Relaxed structures: amorphous Si52K30B18 oxide

A learned potential made each cell by melting and quenching, and DFT then relaxed it at 0 K.

A cell of the glass, with its volume free (B8K12O60Si21), relaxed in r2SCAN+rVV10:
101
Lattice="11.4387 0 0 0 11.4387 0 0 0 11.4387" pbc="T T T"
B 3.179 5.506 0.23
K 2.256 8.654 0.331
O 10.07 10.087 0.285
Si 3.408 0.89 0.372
O 4.607 5.413 0.453
B 9.39 8.826 0.516
O 5.052 0.891 0.763
O 3.494 2.504 0.818
B 4.818 2.226 1.2
O 11.009 3.212 1.191
O 10.331 7.894 1.213
O 8.174 9.09 1.278
O 2.602 11.322 1.302
O 2.507 5.838 1.431
K 7.906 0.366 1.546
O 5.653 2.932 1.973
O 0.186 0.712 2.083
K 8.636 4.686 2.23
Si 10.952 2.163 2.501
B 10.207 7.494 2.484
Si 1.486 11.251 2.547
O 6.778 7.522 2.815
Si 7.876 8.752 2.836
O 9.432 2.086 2.932
Si 3.099 5.696 2.923
O 10.973 6.4 2.898
O 1.221 9.758 2.927
O 4.249 6.833 3.177
O 3.745 4.256 3.281
Si 5.271 3.678 3.426
O 9.269 7.987 3.36
O 6.217 5.045 3.464
O 0.573 2.772 3.59
Si 5.785 6.613 3.656
O 7.474 10 3.712
O 2.214 0.694 3.758
K 5.248 0.126 3.883
O 1.929 6.011 3.985
Si 0.37 6.272 4.273
O 5.516 2.655 4.574
K 10.365 10.272 4.598
Si 1.257 1.711 4.657
O 0.249 7.619 5.143
K 2.653 9.108 5.074
O 11.245 5.037 5.18
O 5.807 7.063 5.209
K 9.294 2.159 5.493
O 2.383 2.627 5.462
O 0.196 1.002 5.555
B 3.024 3.485 6.134
O 4.536 10.641 6.219
B 5.951 6.761 6.525
K 7.32 9.603 6.588
Si 11.151 7.95 6.695
O 9.735 8.584 6.707
O 3.603 4.325 6.845
O 9.281 4.862 6.838
Si 10.885 5.053 6.752
O 6.873 5.809 6.892
B 4.243 0.15 7.002
K 6.067 2.598 6.975
O 7.919 0.615 7.19
O 1.025 8.795 7.183
O 11.324 6.441 7.444
O 5.218 7.497 7.401
O 0.213 3.835 7.495
O 4.044 1.177 7.702
Si 8.092 5.343 7.828
O 9.952 1.943 8.226
K 2.497 6.519 8.249
O 1.973 10.493 8.432
Si 8.691 0.883 8.522
O 1.257 1.668 8.513
Si 11.383 2.609 8.522
B 1.27 9.256 8.502
O 7.68 3.979 8.59
O 8.585 6.381 8.944
Si 5.227 7.558 9.07
Si 1.684 0.321 9.343
K 3.506 3.263 9.344
O 9.4 11.086 9.323
O 5.371 5.902 9.391
O 6.71 8.166 9.451
O 7.689 1.66 9.644
O 0.926 8.584 9.562
O 3.982 8.218 9.702
Si 7.644 3.221 10.02
O 11.281 3.252 10.029
Si 7.89 7.291 10.132
O 2.97 0.737 10.283
O 0.468 11.431 10.351
O 2.559 5.357 10.536
K 11.343 6.414 10.524
O 6.261 3.75 10.712
O 9.083 8.133 10.712
Si 10.336 11.212 10.655
Si 5.823 5.347 10.846
O 8.881 3.611 11.025
Si 10.306 2.8 11.247
O 7.179 6.213 11.206
O 9.903 1.241 11.284

A cell of the glass, with its volume free (B7K13O61Si22), relaxed in r2SCAN+rVV10:
103
Lattice="11.698 0 0 0 11.698 0 0 0 11.698" pbc="T T T"
B 10.564 5.991 0.123
O 9.358 6.61 0.163
K 0.24 3.335 0.791
K 4.185 4.04 0.907
O 6.994 6.211 1.221
O 11.45 6.203 1.185
Si 0.254 7.75 1.287
O 9.068 9.736 1.328
O 11.257 11.244 1.367
O 8.594 1.858 1.486
O 1.834 7.81 1.75
O 6.737 3.756 1.886
Si 10.472 10.108 2.108
O 6.188 1.093 2.259
Si 7.292 2.287 2.343
O 11.148 8.609 2.384
Si 7.285 5.204 2.462
O 5.125 10.696 2.644
O 8.906 5.164 2.751
B 6.21 11.534 2.868
O 2.397 0.963 3.243
K 10.527 1.303 3.18
Si 2.168 8.528 3.163
O 1.69 10.08 3.177
O 3.599 3.42 3.442
O 3.778 8.495 3.432
O 0.893 3.066 3.685
O 10.187 10.559 3.68
O 6.559 5.643 3.835
O 7.161 11.214 3.767
Si 2.455 2.484 3.916
O 7.698 2.639 3.868
Si 4.657 9.787 3.922
Si 2.186 11.308 4.099
Si 9.605 5.325 4.212
O 10.859 6.347 4.27
O 1.446 7.71 4.352
O 10.245 3.862 4.575
O 3.593 10.757 4.754
K 4.038 5.683 4.94
O 8.255 9.281 4.89
O 5.88 9.432 4.864
B 7.117 10.195 4.904
Si 0.038 3.438 5.038
Si 9.761 9.818 5.049
B 7.966 2.235 5.132
Si 0.046 7.398 5.123
B 7.052 5.848 5.183
O 8.892 1.258 5.332
O 8.487 5.74 5.293
O 10.868 8.706 5.426
O 1.185 11.588 5.354
K 5.034 1.229 5.536
O 2.477 2.12 5.557
O 0.795 4.567 5.841
O 11.591 2.103 5.953
O 7.169 11.056 6.128
O 7.231 2.745 6.164
O 6.305 6.098 6.206
Si 1.272 1.251 6.339
O 9.802 10.822 6.365
Si 8.538 0.138 6.493
O 0.562 6.949 6.586
Si 1.258 5.525 7.082
K 1.462 9.667 7.2
O 2.804 5.485 7.272
Si 7.092 2.202 7.742
O 8.306 1.022 7.843
K 8.287 6.847 7.844
O 1.48 1.019 7.862
O 5.653 1.649 8.018
O 0.317 5.097 8.372
K 10.413 2.908 8.581
K 3.415 2.957 8.697
O 7.584 3.445 8.675
K 4.503 6.308 9.022
O 10.986 7.364 9.343
O 0.471 9.792 9.391
Si 0.32 6.096 9.696
O 5.251 8.692 10.046
K 5.787 11.507 9.996
Si 11.167 8.823 10.094
Si 6.923 3.621 10.202
O 1.753 6.481 10.196
O 5.401 4.008 10.263
O 9.673 9.443 10.387
O 7.117 7.239 10.465
K 0.269 0.303 10.571
B 6.43 8.503 10.567
O 7.916 4.77 10.835
O 11.036 5.244 10.771
O 7.331 2.206 10.947
K 2.782 9.007 10.917
O 10.102 2.133 11.006
O 3.375 11.667 11.15
O 7.168 9.501 11.217
O 8.52 11.666 11.274
B 2.946 1.118 11.403
Si 8.738 1.565 11.536
O 2.443 2.272 11.548
Si 7.818 6.226 11.501
Si 8.656 10.069 11.496
O 0.09 8.464 11.578

A cell of the glass, with its volume free (B8K12O60Si21), relaxed in r2SCAN+rVV10:
101
Lattice="11.6243 0 0 0 11.6243 0 0 0 11.6243" pbc="T T T"
O 1.689 6.525 0.12
O 7.862 8.917 0.139
O 7.211 3.563 0.629
O 10.003 10.345 0.609
Si 8.725 2.84 0.783
O 0.548 2.785 0.869
O 3.087 4.515 0.975
Si 3.384 2.948 1.25
O 4.955 2.749 1.508
Si 7.297 9.118 1.643
O 6.321 10.427 1.576
O 9.517 3.985 1.671
Si 6.173 3.758 1.844
O 8.385 1.609 1.895
O 10.689 8.125 1.864
O 1.796 11.096 1.92
O 5.719 5.291 2.08
O 6.415 7.856 2.136
Si 10.092 9.609 2.06
B 3.077 10.738 2.194
O 4.121 0.024 2.254
Si 0.903 2.54 2.421
O 3.334 9.397 2.433
O 2.536 2.438 2.528
O 8.546 9.485 2.626
O 10.729 5.98 2.702
O 8.109 6.02 2.81
K 1.902 6.262 2.836
Si 5.559 11.109 2.83
O 0.143 1.224 2.94
Si 9.427 5.048 2.87
Si 6.547 6.425 2.934
B 10.668 7.351 3.063
O 11.01 10.46 3.059
Si 0.721 11.363 3.133
Si 7.644 1.77 3.33
O 6.799 3.186 3.255
O 6.512 0.574 3.549
B 4.185 8.988 3.466
O 0.526 3.643 3.551
O 5.166 9.903 3.881
O 3.973 7.77 3.955
O 9.357 4.349 4.296
O 10.619 7.812 4.275
O 5.96 6.493 4.433
O 1.491 11.147 4.516
O 8.617 1.853 4.617
B 4.663 6.992 4.998
Si 0.705 3.236 5.146
O 3.772 5.818 5.308
Si 9.265 3.169 5.424
O 1.668 1.994 5.453
O 1.391 4.586 5.744
K 10.334 10.113 5.698
O 10.862 2.935 5.779
Si 1.66 0.368 5.979
K 6.003 4.228 6.069
O 4.904 7.827 6.164
Si 2.554 5.536 6.349
K 10.087 6.111 6.252
K 5.464 10.959 6.277
O 3.087 0.095 6.627
O 8.47 3.72 6.65
O 1.758 6.908 6.723
O 0.389 0.098 6.889
O 3.134 4.853 7.702
B 1.945 7.689 7.839
Si 4.75 7.752 7.762
O 10.259 8.403 7.762
O 8.181 1.034 8.048
O 8.527 9.996 8.048
K 2.982 2.153 8.254
O 5.25 6.292 8.288
O 3.205 8 8.278
K 10.587 1.867 8.422
B 11.235 7.543 8.417
O 0.88 8.194 8.506
O 5.576 8.943 8.456
B 9.475 9.158 8.565
Si 4.35 5.015 8.842
O 10.961 6.334 8.76
O 6.185 11.151 8.828
Si 7.815 11.336 8.766
O 5.137 3.658 8.896
K 1.715 10.753 9.035
K 7.737 3.413 9.119
B 5.284 10.125 9.187
O 9.73 9.076 9.925
O 0.923 1.486 9.983
O 4.314 10.328 10.041
O 3.679 5.565 10.228
O 8.239 11.183 10.374
O 1.528 4.07 10.502
K 5.474 0.942 11.021
O 9.336 2.534 11.021
Si 1.357 2.519 11.055
Si 8.961 9.928 11.067
Si 2.427 5.239 11.242
K 10.816 5.86 11.304
K 3.616 8.208 11.28
O 2.926 2.114 11.56

A cell of the glass, with its volume free (B7K13O61Si22), relaxed in r2SCAN+rVV10:
103
Lattice="11.811 0 0 0 11.811 0 0 0 11.811" pbc="T T T"
O 3.938 8.91 0
O 7.411 10.762 0.117
Si 0.741 8.329 0.167
O 6.8 5.43 0.301
B 5.262 5.46 0.32
O 1.432 6.815 0.453
Si 5.158 8.073 0.703
Si 3.048 10.066 0.759
O 5.089 4.14 1.105
O 4.766 6.565 1.107
O 11.218 7.861 1.096
O 1.599 9.421 1.08
O 7.517 2.904 1.191
O 11.357 5.064 1.294
Si 6.687 4.299 1.458
Si 0.267 6.515 1.634
K 4.307 1.383 1.76
O 2.062 2.581 1.821
O 10.122 2.709 1.801
Si 7.663 10.884 1.759
O 8.46 0.54 1.926
O 5.595 8.814 2.047
Si 8.639 2.103 2.112
O 3.868 10.51 2.079
O 8.502 9.666 2.272
O 6.186 11.139 2.439
Si 10.861 4.033 2.455
B 5.191 10.087 2.637
O 7.072 4.789 2.978
O 0.705 6.687 3.116
Si 1.784 3.127 3.25
O 9.692 4.784 3.325
O 0.255 3.684 3.464
K 3.172 7.424 3.474
O 8.279 2.58 3.659
O 2.911 4.334 3.662
K 10.581 8.937 3.697
Si 8.293 4.211 3.918
K 7.139 7.837 3.959
O 5.047 9.768 4.099
O 3.922 0.259 4.492
O 1.999 2.083 4.514
O 2.467 9.794 4.835
O 0.263 11.043 4.926
Si 3.771 4.247 5.028
Si 3.921 10.488 4.969
O 4.401 2.747 5.23
Si 3.29 1.527 5.264
B 10.903 11.734 5.293
O 11.204 1.306 5.425
O 4.807 5.474 5.408
K 7.61 0.682 5.47
O 8.153 4.572 5.46
K 0.634 6.187 5.504
O 9.74 11.157 5.486
O 8.836 7.16 5.814
Si 1.098 9.935 5.772
O 0.266 8.661 6.138
O 2.778 4.641 6.285
O 3.101 7.393 6.335
B 10.926 2.152 6.42
Si 8.89 5.724 6.428
Si 3.717 6.007 6.639
O 4.238 10.612 6.589
O 3.016 1.102 6.823
O 10.393 5.204 6.795
O 0.032 3.074 6.887
O 9.676 2.082 7.057
O 1.646 10.661 7.197
K 9.701 9.197 7.285
Si 3.075 11.38 7.444
Si 11.399 4.404 7.818
O 8.068 5.514 7.842
O 4.128 5.718 8.203
O 0.8 5.228 8.345
K 2.524 3.244 8.437
B 7.488 4.49 8.488
K 1.507 7.756 8.46
Si 9.448 2.558 8.603
O 7.952 3.197 8.65
O 10.497 3.708 9.018
O 3.333 11.431 9.017
O 6.294 4.684 9.104
O 5.84 7.378 9.21
Si 5.232 5.872 9.368
B 8.954 0.041 9.589
O 7.542 0.246 9.637
O 9.649 1.277 9.556
O 6.471 9.629 9.644
O 9.534 10.684 9.615
K 0.255 11.32 9.99
B 6.2 8.364 10.078
Si 3.71 0.328 10.449
O 3.528 1.886 10.466
O 0.414 8.835 10.541
Si 6.679 11.001 10.52
K 6.152 2.544 10.583
O 4.629 5.479 10.812
O 5.261 11.727 10.802
O 6.356 8.078 11.412
K 9.205 8.72 11.534
O 2.814 11.333 11.568
K 2.341 4.22 11.731

A cell of the glass, with its volume free (B8K12O60Si21), relaxed in r2SCAN+rVV10:
101
Lattice="11.5121 0 0 0 11.5121 0 0 0 11.5121" pbc="T T T"
B 1.376 7.122 0.047
O 5.357 3.737 0.11
O 1.645 1.099 0.182
Si 0.056 9.428 0.675
K 1.983 3.829 0.771
O 10.836 3.95 0.953
K 9.308 6.282 1.102
O 6.814 10.24 1.132
O 1.718 6.719 1.266
B 4.941 3.363 1.386
O 1.329 10.207 1.353
O 4.234 2.221 1.539
O 10.381 8.829 1.503
K 9.217 0.059 1.636
Si 1.409 0.324 1.652
O 6.845 6.377 1.964
O 4.125 6.599 2.114
K 4.343 9.785 2.184
O 0.131 0.864 2.379
O 5.161 4.217 2.418
O 2.838 0.492 2.451
Si 5.532 5.823 2.607
Si 2.594 6.623 2.648
B 3.515 1.738 2.737
K 7.851 8.81 2.951
O 2.598 2.719 3.241
K 10.018 2.691 3.242
O 2.099 5.256 3.306
O 2.289 7.912 3.566
O 4.58 1.397 3.818
B 5.667 2.023 4.119
O 8.753 11.298 4.056
Si 1.924 3.858 4.163
O 5.481 5.942 4.255
O 5.262 8.664 4.349
O 6.721 2.534 4.512
O 0.454 3.568 4.633
K 0.966 0.563 4.846
Si 5.65 7.342 5.08
Si 1.921 8.381 5.1
O 0.295 8.106 5.292
O 2.917 4.076 5.468
O 7.236 7.354 5.541
O 2.299 9.833 5.55
Si 9.045 10.934 5.533
B 10.689 8.745 5.711
O 10.516 10.111 5.723
K 4.782 10.626 5.911
O 2.516 7.161 6.065
O 9.672 7.912 6.162
O 7.943 9.882 6.211
K 10.861 5.34 6.335
K 6.536 4.341 6.388
O 9.131 0.738 6.525
O 4.875 6.949 6.509
Si 8.12 8.291 6.498
B 3.568 6.583 6.667
Si 2.908 4.024 7.055
O 3.991 2.89 7.459
O 3.358 5.513 7.572
O 8.608 5.047 7.706
O 10.827 2.277 7.818
O 1.517 3.597 7.764
Si 9.647 1.168 7.976
O 7.677 7.996 8.025
K 1.431 9.594 8.199
O 4.631 0.486 8.291
O 0.509 6.763 8.285
O 4.233 9.32 8.453
Si 4.478 2.032 8.742
Si 0.66 2.562 8.67
O 10.292 11.387 8.711
O 8.469 1.742 8.944
O 1.377 1.122 8.98
O 5.835 2.747 9.17
Si 8.564 5.143 9.26
B 1.036 6.444 9.34
K 5.237 7.076 9.331
Si 4.476 10.635 9.264
O 9.714 9.004 9.396
Si 8.405 8.069 9.473
O 7.073 4.826 9.946
O 8.89 6.619 9.919
O 3.454 2.122 10.011
Si 9.853 10.508 9.989
O 0.442 3.279 10.105
O 9.601 4.238 10.097
O 5.763 10.722 10.239
O 3.109 10.997 10.157
Si 2.37 0.916 10.29
B 8.623 1.956 10.299
Si 6.449 3.438 10.494
O 1.619 6.19 10.488
O 7.3 8.618 10.517
O 8.408 10.956 10.592
O 9.865 1.859 10.91
Si 10.581 3.363 11.042
O 7.58 2.417 11.068
Si 7.018 10.153 11.104
O 11.049 10.531 11.055
O 0.801 8.274 11.198

A cell of the glass, with its volume free (B7K13O61Si22), relaxed in r2SCAN+rVV10:
103
Lattice="11.8534 0 0 0 11.8534 0 0 0 11.8534" pbc="T T T"
Si 6.161 11.162 0
Si 5.684 6.162 0.288
O 9.815 6.525 0.444
O 5.065 0.409 0.536
O 2.289 8.173 0.476
O 5.61 4.544 0.573
O 2.072 10.754 0.632
Si 8.412 5.987 0.858
O 8.18 4.33 1.014
Si 11.203 10.527 1.266
O 7.177 11.083 1.335
O 9.61 10.193 1.354
Si 6.711 3.899 1.637
Si 1.898 9.357 1.57
O 6.575 2.291 1.723
O 3.942 2.502 1.724
O 5.387 6.866 1.73
O 0.224 9.232 1.68
Si 5.121 1.472 1.801
K 1.764 1.382 1.892
O 9.217 0.86 2.117
Si 8.547 11.225 2.093
O 7.851 6.591 2.262
O 11.543 11.694 2.337
K 3.318 4.866 2.441
K 5.179 9.49 2.582
O 11.392 2.461 2.904
O 2.635 9.347 2.927
Si 10.642 1.108 2.954
O 6.461 4.694 3.03
O 5.083 0.528 3.145
Si 6.332 6.402 3.097
K 9.518 7.993 3.475
O 8.478 10.716 3.637
O 4.88 6.199 4.092
O 6.864 7.612 4.122
O 2.63 0.975 4.355
O 10.326 0.573 4.5
Si 4.194 0.852 4.492
K 1.743 10.516 5.048
Si 9.248 11.314 4.952
O 4.877 2.256 5.06
O 5.767 9.437 5.191
B 6.584 8.211 5.412
K 0.626 2.347 5.509
O 4.593 11.473 5.513
Si 4.927 6.149 5.684
O 9.979 10.044 5.687
B 5.507 10.54 5.915
O 8.155 0.088 5.95
O 7.883 8.513 6.038
O 3.009 3.893 6.067
Si 4.554 3.3 6.212
O 5.441 4.67 6.244
O 3.36 6.262 6.257
O 5.824 7.309 6.335
B 2.676 5.137 6.582
Si 9.099 9.175 6.796
O 9.383 5.363 7.188
O 6.129 10.75 7.157
O 10.127 8.05 7.389
Si 7.576 11.449 7.389
O 1.646 5.166 7.497
O 1.36 10.803 7.623
O 4.763 2.585 7.656
O 10.984 3.628 7.837
O 8.591 10.26 7.927
O 2.944 1.117 7.981
B 10.441 4.853 7.951
K 0.998 8.229 7.962
O 0.405 1.419 8.203
Si 9.469 6.736 8.177
O 7.489 0.872 8.334
B 4.221 1.455 8.261
Si 1.586 0.281 8.41
B 2.038 4.58 8.705
K 6.759 4.824 8.768
O 10.775 5.883 8.87
Si 11.78 2.752 9.024
O 8.195 7.155 8.961
K 5.832 8.533 9.045
O 4.969 0.825 9.213
O 1.337 3.615 9.311
O 3.227 5.031 9.262
Si 6.538 1.23 9.631
O 1.701 0.101 10.073
O 6.671 2.693 10.156
O 2.261 7.206 10.166
O 11.006 2.632 10.365
O 1.359 9.324 10.416
O 7.038 0.08 10.701
Si 3.135 5.893 10.687
O 4.661 6.482 10.921
K 3.89 2.791 10.999
B 1.976 8.241 11.009
K 8.609 8.735 11.041
Si 1.229 10.816 11.083
O 5.737 9.712 11.45
K 8.894 2.114 11.574
O 7.198 6.463 11.629
O 11.524 10.992 11.584
K 11.671 4.857 11.702
O 2.508 5.066 11.849
